Relaxed surfaces of Sr5Nb4O15 (P-3c1)

Miller indices refer to the conventional cell with roughly a = 5.7 Å, c = 23.0 Å. A slab's termination, or an adsorbate's site, needn't be the most stable one. Unless it was free, the lattice is the bulk crystal's, which may come from another functional.

A (0001) slab (8 Nb, 30 O and 10 Sr atoms), relaxed in r2SCAN:
48
Lattice="5.6714 0 0 -2.8357 4.9115 0 0 0 36.9896" pbc="T T F"
Sr 0 3.274 8.086
O 1.599 0.437 8.272
O 4.493 1.167 8.272
O 2.414 3.308 8.272
Nb 0 0 9.066
Sr 2.836 1.637 10.157
O 0.284 1.656 10.529
O -1.544 3.837 10.529
O 1.259 4.33 10.529
Nb 0 3.274 11.569
Sr 0 0 12.738
O -1.286 2.236 12.763
O 1.542 2.679 12.763
O -0.256 4.908 12.763
Nb 2.836 1.637 13.969
O 4.125 0.586 14.961
O 1.28 1.046 14.961
O 3.101 3.28 14.961
Sr 0 3.274 15.246
Nb 0 0 16.413
O -0.363 1.631 17.219
O 1.605 3.782 17.219
O -1.242 4.41 17.219
Sr 2.836 1.637 17.812
Sr 0 3.274 19.177
O 4.078 0.501 19.771
O 1.231 1.129 19.771
O 3.198 3.281 19.771
Nb 0 0 20.576
Sr 2.836 1.637 21.744
O -0.265 1.632 22.028
O 1.555 3.866 22.028
O -1.29 4.326 22.028
Nb 0 3.274 23.02
O 3.092 0.004 24.226
O 1.293 2.232 24.226
O 4.122 2.676 24.226
Sr 0 0 24.251
Nb 2.836 1.637 25.421
O 1.576 0.582 26.461
O 4.379 1.074 26.461
O 2.551 3.256 26.461
Sr 0 3.274 26.832
Nb 0 0 27.924
O 0.421 1.603 28.718
O -1.658 3.745 28.718
O 1.236 4.475 28.718
Sr 2.836 1.637 28.904

A (10-16) slab (32 Nb, 120 O and 40 Sr atoms), relaxed in r2SCAN with the first 76 atoms held:
192
Lattice="5.6714 0 0 0 37.3555 0 0 0 27.2142" pbc="T T F"
O 0.36 14.611 11.599
O 2.475 33.289 11.599
O 5.41 10.649 11.823
O 3.097 29.327 11.823
Nb 0 8.742 12.048
Sr 2.836 10.818 12.048
Nb 0 12.83 11.967
Nb 2.836 27.42 12.048
Sr 0 29.496 12.048
Nb 2.836 31.507 11.967
Sr 2.836 2.594 12.147
Nb 0 4.669 12.148
O 0.243 6.706 12.098
Sr 2.836 6.706 12.098
Sr 2.836 14.979 12.062
Sr 0 17.111 12.134
Sr 0 21.272 12.147
Nb 2.836 23.347 12.148
Sr 0 25.384 12.098
O 2.592 25.384 12.098
Sr 0 33.657 12.062
Sr 2.836 35.788 12.134
Nb 0 0.582 12.229
Nb 2.836 19.26 12.229
O 5.41 2.762 12.373
O 3.097 21.44 12.373
O 2.475 17.479 12.597
O 0.36 36.156 12.597
O 4.078 12.927 12.911
O 4.429 31.604 12.911
O 1.554 8.884 13.198
O 1.282 27.562 13.198
O 1.233 12.434 13.294
O 1.603 31.112 13.294
O 4.132 4.935 13.478
O 4.379 8.527 13.476
O 4.375 23.613 13.478
O 4.128 27.204 13.476
O 1.543 1.011 13.738
O 1.296 4.602 13.737
O 1.292 19.688 13.738
O 1.54 23.28 13.737
O 4.439 15.781 13.92
O 4.068 34.458 13.92
O 4.389 0.653 14.016
O 4.118 19.331 14.016
O 1.593 15.288 14.304
O 1.243 33.966 14.304
O 3.196 10.736 14.617
O 5.311 29.414 14.617
O 2.574 6.775 14.841
O 0.261 25.452 14.841
Nb 2.836 8.955 14.985
Nb 0 27.633 14.985
Sr 0 2.831 15.116
O 3.079 2.831 15.116
Nb 2.836 4.868 15.067
Sr 0 6.943 15.067
Sr 0 11.104 15.08
Sr 2.836 21.509 15.116
O 5.428 21.509 15.116
Nb 0 23.546 15.067
Sr 2.836 25.621 15.067
Sr 2.836 29.782 15.08
Nb 2.836 0.795 15.166
Sr 2.836 13.236 15.152
Nb 0 15.385 15.248
Sr 2.836 17.397 15.166
Nb 0 19.473 15.166
Sr 0 31.914 15.152
Nb 2.836 34.063 15.248
Sr 0 36.075 15.166
O 0.261 17.566 15.392
O 2.574 36.243 15.392
O 5.311 13.604 15.616
O 3.196 32.282 15.616
O 1.551 8.665 7.846
O 1.284 27.342 7.846
O 3.822 17.736 7.85
O 4.685 36.414 7.85
O 1.434 4.365 8.042
O 4.322 4.734 7.976
O 1.351 12.578 8.001
O 1.402 23.043 8.042
O 4.185 23.412 7.976
O 1.485 31.256 8.001
Sr 0.268 6.561 8.069
O 4.382 8.411 8.074
Sr 2.568 25.239 8.069
O 4.125 27.088 8.074
O 3.27 14.56 8.359
O 5.237 33.238 8.359
Nb 3.069 16.418 8.834
Nb 5.438 35.096 8.834
Sr 0.051 10.304 8.964
Sr 0.133 14.5 9.027
Sr 2.785 28.982 8.964
Sr 2.702 33.178 9.027
Nb 2.925 4.521 9.098
Nb 2.864 8.419 9.099
O 3.106 10.677 9.123
Nb 2.827 12.508 9.087
Nb 5.582 23.198 9.098
Nb 5.643 27.097 9.099
O 5.401 29.355 9.123
Nb 0.009 31.185 9.087
Sr 2.901 0.248 9.156
Sr 5.606 18.926 9.156
O 1.294 16.732 9.293
O 1.542 35.41 9.293
O 3.197 2.617 9.43
Sr 0.029 2.932 9.38
O 2.535 6.539 9.427
O 5.31 21.295 9.43
Sr 2.807 21.609 9.38
O 0.301 25.217 9.427
O 4.672 12.714 10.042
O 3.835 31.391 10.042
O 4.111 16.347 10.333
O 4.396 35.024 10.333
O 1.34 8.903 10.549
O 1.495 27.581 10.549
O 1.891 12.755 10.651
O 0.945 31.432 10.651
O 1.137 0.926 10.781
O 4.33 4.724 10.773
O 4.1 8.551 10.812
O 1.699 19.603 10.781
O 4.177 23.401 10.773
O 4.407 27.228 10.812
O 1.468 4.358 10.919
O 1.368 23.036 10.919
O 4.048 0.436 11.289
O 4.459 19.114 11.289
O 1.212 9.101 15.925
O 1.624 27.779 15.925
O 4.304 5.179 16.295
O 4.203 23.857 16.295
O 1.264 0.987 16.403
O 1.494 4.814 16.441
O 3.972 8.612 16.433
O 1.571 19.664 16.403
O 1.341 23.491 16.441
O 4.535 27.289 16.433
O 3.781 15.46 16.563
O 4.726 34.138 16.563
O 4.176 0.634 16.665
O 4.331 19.312 16.665
O 1.561 11.868 16.882
O 1.275 30.546 16.882
O 0.999 15.501 17.172
O 1.837 34.179 17.172
O 5.37 2.998 17.787
Sr 2.864 6.606 17.834
O 0.362 6.92 17.784
O 3.137 21.676 17.787
Sr 5.643 25.283 17.834
O 2.474 25.598 17.784
O 4.377 11.483 17.921
O 4.13 30.16 17.921
Nb 0.029 1.118 18.115
Nb 0.09 5.017 18.116
Sr 0.066 9.289 18.058
Nb 2.844 15.707 18.128
O 2.565 17.538 18.091
Nb 2.807 19.796 18.115
Nb 2.746 23.694 18.116
Sr 2.77 27.967 18.058
Nb 5.663 34.385 18.128
O 0.271 36.215 18.091
Sr 5.538 13.715 18.187
Sr 5.621 17.911 18.25
Sr 2.969 32.392 18.187
Sr 2.886 36.588 18.25
Nb 2.602 11.797 18.381
Nb 0.234 30.475 18.381
O 2.402 13.655 18.855
O 0.434 32.333 18.855
O 1.546 1.127 19.14
Sr 3.103 2.976 19.145
O 1.289 19.804 19.14
Sr 5.404 21.654 19.145
O 1.486 4.803 19.238
O 4.269 5.172 19.173
O 4.32 15.637 19.213
O 1.349 23.481 19.238
O 4.238 23.85 19.173
O 4.187 34.314 19.213
O 4.387 0.873 19.369
O 1.849 10.479 19.364
O 4.12 19.55 19.369
O 0.987 29.156 19.364
